Relaxed crystal structures

BaPdSi (P213), relaxed in PBEsol:
{"group": "P2_13", "cell": {"a": 6.628}, "sites": [["Ba", "4a", 0.1134, 0.1134, 0.1134], ["Pd", "4a", 0.844, 0.844, 0.844], ["Si", "4a", 0.4052, 0.4052, 0.4052]]}
